Relaxed structures: P-4m2 InGaP2(100) [zincblende (110)] on P-4m2 AlGaAs2(100) [zincblende (110)]

1 cell of InGaP2(100) on 1 of AlGaAs2(100), with [010] along [010]; the film is strained by +0.3% and −0.7% in the plane and +0.3% along its normal. The learned potential PET-MAD placed the film on the substrate, for up to three pairs of terminations. DFT then relaxed up to 6 Å on each side of the interface, with the rest of the substrate held and the rest of the film rigid, and the same atoms of each slab alone.

The strained slab of P-4m2 InGaP2(100) [zincblende (110)] alone (6 Ga, 6 In and 12 P atoms), relaxed in r2SCAN+rVV10:
24
Lattice="3.9959 0 0 0 5.6719 0 0 0 35.84" pbc="T T F"
P 2.021 4.145 6.701
Ga 0.023 5.173 7.418
In 2.022 2.733 8.843
P 0.024 1.194 9.03
P 2.022 4.225 10.934
Ga 0.024 5.532 11.009
P 0.024 1.172 12.973
In 2.02 2.716 12.973
P 2.021 4.258 14.972
Ga 0.021 5.551 14.971
P 0.024 1.172 16.971
In 2.02 2.716 16.97
P 2.021 4.258 18.97
Ga 0.021 5.551 18.969
P 0.024 1.172 20.968
In 2.02 2.716 20.968
P 2.021 4.258 22.967
Ga 0.021 5.551 22.966
In 2.024 2.702 24.939
P 0.026 1.151 24.972
P 2.027 4.238 26.976
Ga 0.03 5.541 27.006
In 2.022 2.313 28.564
P 0.026 0.964 29.123

The interface (6 Al, 12 As, 12 Ga, 6 In and 12 P atoms), relaxed in r2SCAN+rVV10:
48
Lattice="3.9959 0 0 0 5.6719 0 0 0 60.48" pbc="T T F"
As 1.995 4.082 7.001
Ga 3.993 5.254 7.693
Al 1.998 2.846 9.133
As 3.994 1.431 9.251
As 2.001 4.216 11.205
Ga 0.004 5.653 11.249
As 0 1.421 13.227
Al 1.998 2.836 13.227
Ga 0 0 15.225
As 1.998 4.251 15.225
As 0 1.421 17.223
Al 1.998 2.836 17.223
Ga 0 0 19.221
As 1.998 4.251 19.221
As 0 1.421 21.219
Al 1.998 2.836 21.219
Ga 0 0 23.217
As 1.998 4.251 23.217
As 3.991 1.433 25.194
Al 1.994 2.843 25.224
As 1.997 4.249 27.235
Ga 0 5.668 27.166
As 3.989 1.436 29.129
Al 1.992 2.821 29.237
In 3.988 5.569 31.229
P 1.99 4.024 31.274
P 3.987 1.434 33.234
Ga 1.989 2.725 33.258
P 1.987 4.023 35.242
In 3.986 5.562 35.228
P 3.983 1.426 37.227
Ga 1.984 2.719 37.226
P 1.986 4.012 39.226
In 3.983 5.556 39.226
P 3.983 1.426 41.225
Ga 1.984 2.719 41.224
P 1.986 4.012 43.224
In 3.983 5.556 43.223
P 3.983 1.426 45.223
Ga 1.984 2.719 45.222
P 1.986 4.012 47.221
In 3.983 5.556 47.221
Ga 1.989 2.695 49.183
P 3.987 1.39 49.252
P 1.993 4.028 51.161
In 3.992 5.563 51.337
Ga 1.986 2.353 52.783
P 3.986 1.312 53.479

The strained slab of P-4m2 InGaP2(100) [zincblende (110)] alone (6 Ga, 6 In and 12 P atoms), relaxed in r2SCAN+rVV10:
24
Lattice="3.9959 0 0 0 5.6719 0 0 0 35.84" pbc="T T F"
P 1.982 3.81 6.715
In 3.98 5.167 7.269
Ga 1.985 2.73 8.824
P 3.983 1.419 8.857
P 1.985 3.997 10.869
In 3.983 5.548 10.888
P 3.983 1.426 12.873
Ga 1.984 2.719 12.872
P 1.986 4.012 14.872
In 3.983 5.556 14.872
P 3.983 1.426 16.871
Ga 1.984 2.719 16.87
P 1.986 4.012 18.87
In 3.983 5.556 18.869
P 3.983 1.426 20.869
Ga 1.984 2.719 20.867
P 1.986 4.012 22.867
In 3.983 5.556 22.867
Ga 1.989 2.695 24.829
P 3.987 1.39 24.898
P 1.993 4.028 26.807
In 3.992 5.563 26.983
Ga 1.986 2.353 28.429
P 3.986 1.312 29.125

The interface (6 Al, 12 As, 12 Ga, 6 In and 12 P atoms), relaxed in r2SCAN+rVV10:
48
Lattice="3.9959 0 0 0 5.6719 0 0 0 60.48" pbc="T T F"
As 3.987 1.241 7.112
Al 1.989 2.427 7.769
Ga 0 0.022 9.26
As 1.997 4.26 9.351
As 3.993 1.405 11.326
Al 1.996 2.828 11.352
Ga 0 0 13.337
As 1.998 4.251 13.337
As 0 1.421 15.335
Al 1.998 2.836 15.335
Ga 0 0 17.333
As 1.998 4.251 17.333
As 0 1.421 19.331
Al 1.998 2.836 19.331
Ga 0 0 21.329
As 1.998 4.251 21.329
As 0 1.421 23.327
Al 1.998 2.836 23.327
As 1.998 4.251 25.328
Ga 0 5.671 25.319
As 0 1.419 27.311
Al 1.998 2.838 27.333
Ga 3.996 0.004 29.309
As 1.998 4.25 29.345
P 3.995 1.423 31.186
Ga 1.997 2.737 31.288
In 3.994 5.557 33.208
P 1.996 4.014 33.279
P 3.994 1.41 35.23
Ga 1.996 2.708 35.259
P 1.996 4.008 37.246
In 3.992 5.552 37.246
P 3.993 1.422 39.245
Ga 1.994 2.715 39.244
P 1.996 4.008 41.244
In 3.992 5.552 41.243
P 3.993 1.422 43.243
Ga 1.994 2.715 43.242
P 1.996 4.008 45.241
In 3.992 5.552 45.241
P 3.993 1.422 47.24
Ga 1.994 2.715 47.239
P 1.998 3.986 49.245
In 0 5.538 49.212
P 0.004 1.402 51.249
Ga 2.002 2.704 51.279
In 3.994 5.149 52.837
P 1.998 3.799 53.396
